Relaxed surfaces of LiCa7Mg16F48 (P1)

Miller indices refer to the conventional cell with roughly a = 7.5 Å, b = 15.2 Å, c = 14.4 Å, alpha = 74.6°, beta = 95.6°, gamma = 40.7°. A slab's termination, or an adsorbate's site, needn't be the most stable one. Unless it was free, the lattice is the bulk crystal's, which may come from another functional.

A (11-2) slab (14 Ca, 96 F, 2 Li and 32 Mg atoms, net moment 1 μB), relaxed in r2SCAN with the first 62 atoms held:
144
Lattice="10.7789 0 0 1.3119 15.7917 0 0 0 27.6548" pbc="T T F"
Mg 2.735 1.819 11.624
F 7.301 7.239 11.583
F 5.394 13.358 11.676
F 3.898 11.09 11.883
F 10.043 12.093 11.909
F 9.177 1.219 11.99
F 4.625 2.136 12.023
Ca 9.494 6.769 11.96
F 0.891 6.019 12.193
F 4.351 15.765 12.194
Mg 5.783 11.537 12.277
Mg 10.442 10.201 12.408
F 10.358 3.698 12.541
F 5.641 4.821 12.62
Ca 6.577 15.144 12.635
Mg 1.456 4.253 12.731
F 6.251 9.692 12.824
F 1.587 10.511 12.788
F 10.752 8.391 13.037
F 8.803 14.52 12.969
Mg 6.088 2.891 13.085
Ca 2.079 7.616 13.229
F 7.298 12.287 13.245
F 1.952 2.407 13.315
F 2.633 13.154 13.272
F 7.976 3.318 13.427
Mg 9.174 12.722 13.573
F 6.468 1.083 13.685
F 4.421 7.532 13.682
Mg 3.111 11.263 13.743
F 2.915 5.221 13.758
Ca 8.688 0.399 14.037
F 9.136 5.842 13.954
F 9.623 10.839 14.046
F 4.932 11.729 14.14
Mg 4.807 5.416 14.252
F 3.465 9.188 14.335
Mg 9.552 3.957 14.423
F 1.475 15.6 14.375
F 10.681 13.432 14.598
F 6.021 14.297 14.644
F 5.136 3.49 14.686
F 0.679 4.351 14.72
Li 6.207 9.07 14.807
F 7.917 8.246 14.949
Mg 1.793 13.767 14.926
F 9.877 2.148 15.009
Mg 6.493 12.385 15.135
F 6.37 5.983 15.216
Ca 1.323 1.589 15.332
F 1.604 6.975 15.317
F 2.218 11.828 15.363
F 8.34 12.938 15.463
Mg 8.24 6.463 15.572
F 6.935 10.612 15.71
F 3.504 0.892 15.767
Mg 2.104 5.117 15.797
Ca 9.081 9.894 16.003
F 3.305 14.428 15.994
F 8.716 4.578 16.081
F 3.977 5.626 16.073
F 9.478 15.421 16.085
F 6.303 9.992 7.288
F 4.364 7.748 7.864
Mg 6.154 8.291 8.169
F 6.313 1.248 8.46
F 6.833 6.614 8.637
Ca 7.292 11.424 8.551
F 7.865 13.586 8.623
F 9.513 11.212 8.871
Mg 8.229 15.395 9.043
F 7.844 9.158 9.135
F 2.959 9.785 9.137
F 10.107 15.136 9.314
F 5.046 3.829 9.602
Mg 3.656 8.044 9.612
Mg 9.705 9.373 9.637
F 9.541 2.274 9.796
F 3.587 1.449 9.856
Mg 5.408 1.982 10.043
Li 3.441 4.561 9.96
F 10.192 7.634 9.982
F 5.46 8.693 10.025
Ca 10.742 12.878 10.004
F 2.115 12.354 10.243
F 4.03 6.262 10.26
Mg 10.058 0.567 10.44
Ca 6.336 5.472 10.462
F 11.225 10.227 10.516
F 6.678 11.047 10.615
F 6.024 0.024 10.655
F 1.142 0.755 10.761
Mg 2.397 10.449 10.81
F 8.503 4.942 10.957
F 6.91 2.752 11.135
F 2.35 3.698 11.124
F 11.703 14.523 11.13
Mg 6.967 9.074 11.173
F 2.703 8.524 11.275
Mg 8.837 3.101 11.422
F 8.878 9.529 11.445
Ca 3.153 14.185 11.39
F 11.267 9.371 16.237
F 2.564 3.303 16.281
Mg 5.198 14.885 16.301
F 5.322 8.232 16.401
Mg 9.869 13.496 16.588
F 9.726 7.164 16.66
Ca 4.657 2.604 16.8
F 5.67 13.028 16.817
F 11.799 13.809 16.839
F 10.248 11.65 17.046
Mg 5.498 6.334 17.066
Mg 0.865 7.624 17.106
F 0.693 0.617 17.327
Ca 1.667 10.989 17.344
F 6.765 15.565 17.273
F 7.18 2.039 17.441
F 1.333 5.761 17.444
F 3.929 10.727 17.44
F 7.412 6.481 17.511
F 5.744 4.432 17.625
Mg 7.3 0.139 17.788
F 2.364 8.737 17.81
Mg 2.518 14.635 17.776
Mg 4.268 8.85 17.897
F 8.264 9.119 17.925
Ca 7.876 4.107 18.047
F 4.355 15.169 18.159
F 9.328 14.237 18.262
F 4.62 7.086 18.566
F 2.818 12.881 18.576
Mg 8.938 7.288 18.666
F 4.289 1.746 18.817
F 10.707 8.057 18.8
Ca 5.123 12.157 18.801
F 9.1 5.443 19.186
Mg 5.983 15.712 19.164
F 5.34 9.674 19.289
Mg 7.24 9.619 19.45
F 7.151 11.473 19.417
F 6.502 0.345 19.559
F 5.694 14.008 19.942
F 7.947 8.052 20.167

A (120) slab (14 Ca, 96 F, 2 Li and 32 Mg atoms, net moment 2 μB), relaxed in r2SCAN with the first 63 atoms held:
144
Lattice="10.6189 0 0 -3.0772 12.3052 0 0 0 29.852" pbc="T T F"
Mg 5.012 10.745 11.814
Mg -0.307 10.853 11.794
Li 3.248 2.186 11.875
F 7.23 0.223 11.986
F 1.991 0.347 12.021
F 9.958 1.538 12.602
F -2.008 10.315 12.59
F 3.274 10.251 12.567
Mg -2.852 12.127 12.62
Mg 2.39 12.053 12.674
F 4.8 1.541 12.768
F 8.841 5.702 12.838
F 3.521 5.78 12.869
Ca 2.099 8.419 13.133
Ca 7.445 8.452 13.14
F 0.77 11.004 13.421
F 6.122 11.02 13.417
F 7.845 2.936 13.474
F 2.683 2.977 13.541
Mg 1.906 4.728 13.584
Mg 7.179 4.755 13.583
F 1.005 6.542 13.715
F 6.345 6.562 13.749
F 0.151 4.213 14.266
F 5.456 4.287 14.342
Mg -0.704 6.004 14.453
Mg 4.576 6.068 14.488
F 0.384 0.119 14.621
F -1.472 7.773 14.582
F 3.856 7.861 14.568
F 2.628 12.185 14.64
Ca 9.647 2.326 14.679
Ca 4.44 2.36 14.861
F 8.294 4.914 15.218
F 2.889 5.111 15.231
F 1.737 9.311 15.282
F 7.127 9.372 15.27
Mg 6.315 11.121 15.348
F 8.486 0.577 15.446
Mg 1.004 11.108 15.363
F 3.178 0.618 15.534
F -0.782 10.62 15.995
F 4.58 10.565 16.04
Mg 1.466 0.117 16.262
Mg 6.799 0.064 16.256
F 6.108 1.858 16.411
F -0.371 6.054 16.393
F 4.88 6.159 16.418
F 0.585 2.149 16.481
Ca -1.775 8.724 16.69
Ca 3.504 8.692 16.701
F 9.459 3.068 16.922
F 3.942 3.295 16.924
F 2.063 11.382 16.996
F 7.362 11.499 16.962
Mg 8.63 5.081 17.131
Mg 3.171 5.04 17.161
F 7.723 6.866 17.263
F 2.383 6.858 17.362
F 6.892 4.558 17.801
F 1.492 4.523 17.994
Mg 5.987 6.366 18.007
Mg 0.65 6.314 18.066
F 5.128 11.039 7.41
F -0.127 11.136 7.554
F -2.69 11.878 8.074
F 2.68 12.026 8.186
F -0.801 8.557 8.33
Mg -1.664 10.216 8.296
Mg 3.583 10.347 8.328
F 4.32 8.581 8.398
F 7.152 9.65 8.868
Mg 6.209 11.496 8.929
F 1.822 9.822 8.981
Mg 1.012 11.744 9.044
F 0.939 3.029 9.342
F 3.19 1.091 9.397
F 7.065 5.656 9.368
F 1.812 5.774 9.368
F 9.276 1.089 9.472
Ca 1.049 0.954 9.659
Ca 0.869 7.934 9.676
Ca 6.025 7.861 9.678
F 6.489 2.739 9.87
F 4.643 10.804 9.922
F -0.952 10.965 9.958
Mg 5.659 4.388 10.118
Mg 0.384 4.627 10.055
F 4.691 6.098 10.055
F -0.604 6.291 10.12
F 9.264 3.979 10.673
F 3.917 3.829 10.845
Mg 3.053 5.631 10.922
Mg 8.334 5.716 10.879
F 6.92 11.576 10.949
F 1.379 11.647 11.014
F 7.764 7.527 11.132
Ca 8.118 2.114 11.173
F 2.542 7.507 11.152
F 0.369 9.021 11.629
F 1.426 4.696 11.687
F 6.759 4.697 11.699
F 5.672 8.944 11.689
F 7.208 0.027 18.134
F 1.89 0.167 18.159
F -0.113 8.092 18.211
F 5.305 8.174 18.163
Ca 5.718 2.749 18.503
F -2.237 9.677 18.634
F 3.167 9.588 18.735
F -1.064 5.327 18.809
F 4.158 5.49 18.79
Mg 2.526 11.373 18.949
Mg -2.814 11.508 18.954
F 4.697 0.836 19.148
F 9.996 0.955 19.315
Li 9.515 2.765 19.373
F 7.689 2.192 19.602
Mg 8.201 0.334 19.745
F 0.831 10.819 19.662
F 6.116 10.942 19.699
Mg 2.949 0.185 19.794
F 6.296 6.243 19.903
F 1.087 6.177 19.955
Ca 2.151 3.754 20.115
Ca 4.882 9.145 20.176
Ca -0.611 9.171 20.188
F 4.589 3.607 20.271
F -0.016 3.676 20.539
F -1.559 11.333 20.48
F 3.732 11.534 20.522
F 2.372 1.721 20.612
Mg 4.655 5.514 20.822
F -1.592 7.291 20.84
Mg -0.702 5.471 20.883
F 3.729 7.38 20.936
Mg 7.268 6.694 21.537
F 6.557 8.47 21.465
F 1.117 8.57 21.454
F 2.904 5.157 21.641
Mg 1.931 6.878 21.579
F 8.241 5.054 21.651
F 5.708 5.927 22.367
F 0.413 6.02 22.384

A (011) slab (14 Ca, 96 F, 2 Li and 32 Mg atoms, net moment 2 μB), relaxed in r2SCAN with the first 82 atoms held:
144
Lattice="7.5853 0 0 -2.1537 12.5 0 0 0 34.6002" pbc="T T F"
Ca 4.912 3.545 11.705
F 1.875 7.773 11.948
Mg 0.218 1.081 12.157
F -0.439 3.153 12.394
F 4.202 5.929 12.429
F -1.083 7.097 12.417
F 3.331 10.659 12.47
Mg 2.791 12.497 12.731
F 4.32 1.863 13.049
Ca 5.496 10.021 13.059
F 1.245 5.591 13.163
Mg 0.607 7.444 13.396
F 6.657 0.324 13.647
F 1.455 1.266 13.615
F 0.049 9.31 13.579
F 6.063 4.301 13.656
Mg 5.377 6.4 13.932
F 4.684 8.258 14.199
F 1.575 12.178 14.205
Mg 3.138 1.584 14.577
Li 0.853 4.023 14.702
F 2.677 3.419 14.877
F -0.599 6.773 14.916
F 1.784 7.763 14.927
F -1.345 11.155 14.922
Mg 0.32 0.534 15.166
F 4.165 6.119 15.404
F -0.193 2.417 15.507
Ca 0.833 10.471 15.469
Mg 3.536 8.02 15.766
F 3.05 9.886 16.002
F 2.021 0.753 16.09
F 4.386 1.664 16.08
F 1.111 5.084 16.261
Mg 0.635 6.932 16.434
F 6.713 0.22 16.673
Ca 3.268 4.561 16.763
F 0.074 8.827 16.801
Mg 6.094 2.097 16.919
F 5.455 3.895 17.155
F 2.41 7.166 17.29
F 4.736 8.218 17.31
F 1.537 11.575 17.403
Mg 3.211 0.934 17.629
Ca 3.731 11.048 17.927
F 2.615 2.802 17.985
F -0.559 6.692 17.958
Mg -1.171 8.553 18.287
F 4.926 1.215 18.526
F -1.688 10.402 18.479
F -0.394 2.368 18.556
F 4.115 5.611 18.664
Mg 3.575 7.455 18.84
Ca 6.267 4.893 19.03
F 1.969 0.669 19.148
F 2.92 9.329 19.149
Mg 1.368 2.55 19.449
F 0.876 4.42 19.611
F 5.208 7.857 19.81
F -0.016 8.755 19.868
F 4.468 12.132 19.884
Mg 6.063 1.479 20.085
F 2.295 7.145 20.266
F 5.401 3.368 20.439
Ca -0.953 11.447 20.412
Mg 1.739 9.006 20.665
F 0.197 1.825 20.973
F 2.541 2.87 21.019
F -0.778 6.032 20.97
F 1.234 10.84 20.987
Mg -1.215 7.863 21.397
Ca 1.345 5.545 21.505
F 4.827 1.202 21.573
F 5.894 9.773 21.748
Mg 4.236 3.08 21.957
F 3.579 5.153 22.194
F 0.635 7.929 22.229
F 2.935 9.097 22.216
F 1.918 0.158 22.27
Mg 1.378 1.996 22.531
F 0.753 3.862 22.849
Ca 1.929 12.02 22.859
F 5.334 9.681 7.344
F 0.472 6.426 7.644
F 6.127 0.514 7.977
Mg 4.7 11.293 8.086
F 2.906 4.849 8.161
Ca -0.363 9.101 8.473
Mg 2.173 6.523 8.586
F 1.871 8.453 8.634
F 3.105 0.542 8.805
F 0.265 3.698 8.789
F -1.196 11.381 8.881
Mg -0.442 5.419 9.033
Ca 2.322 2.934 9.185
F 6.291 7.311 9.315
F 3.324 11.072 9.379
Mg 4.94 0.607 9.541
F 4.523 2.488 9.778
F 1.051 5.965 10.139
F 3.465 6.816 10.076
F 0.524 10.129 10.239
Mg -0.052 12.076 10.275
F 5.796 5.128 10.386
F 1.36 1.431 10.63
Ca 2.636 9.418 10.694
Mg 5.238 6.963 10.902
F 2.797 4.063 11.116
F 6.131 0.845 11.166
F 4.842 8.846 11.155
F 1.651 12.371 11.157
Mg 2.331 5.855 11.618
F -1.314 11.717 11.762
F 5.18 7.554 22.876
Mg 4.603 9.446 23.169
F 5.492 3.136 23.387
F 3.07 2.355 23.467
F 4.051 11.313 23.469
Li 4.716 5.778 23.624
Mg 1.777 8.397 23.843
F 0.22 1.653 24.019
F 1.094 10.304 23.978
F 1.62 6.501 24.122
Mg -0.47 3.528 24.381
F 6.428 5.396 24.416
F 5.907 9.601 24.603
F 3.502 8.697 24.746
F 4.578 0.606 24.769
Mg 4.316 2.549 25.008
F 3.912 4.596 24.97
Ca 6.736 0.168 25.331
Mg -0.101 10.237 25.499
F 0.771 8.521 25.598
F 0.757 4.17 25.722
F 6.108 2.486 25.788
F -0.845 11.95 25.775
Ca 0.115 6.423 25.897
Mg 4.768 9.162 26.165
Mg 2.541 4.481 26.257
F 4 10.842 26.484
F 3.194 2.75 26.558
F 5.717 7.529 26.573
F 1.954 6.025 27.112
F -1.157 9.759 27.116
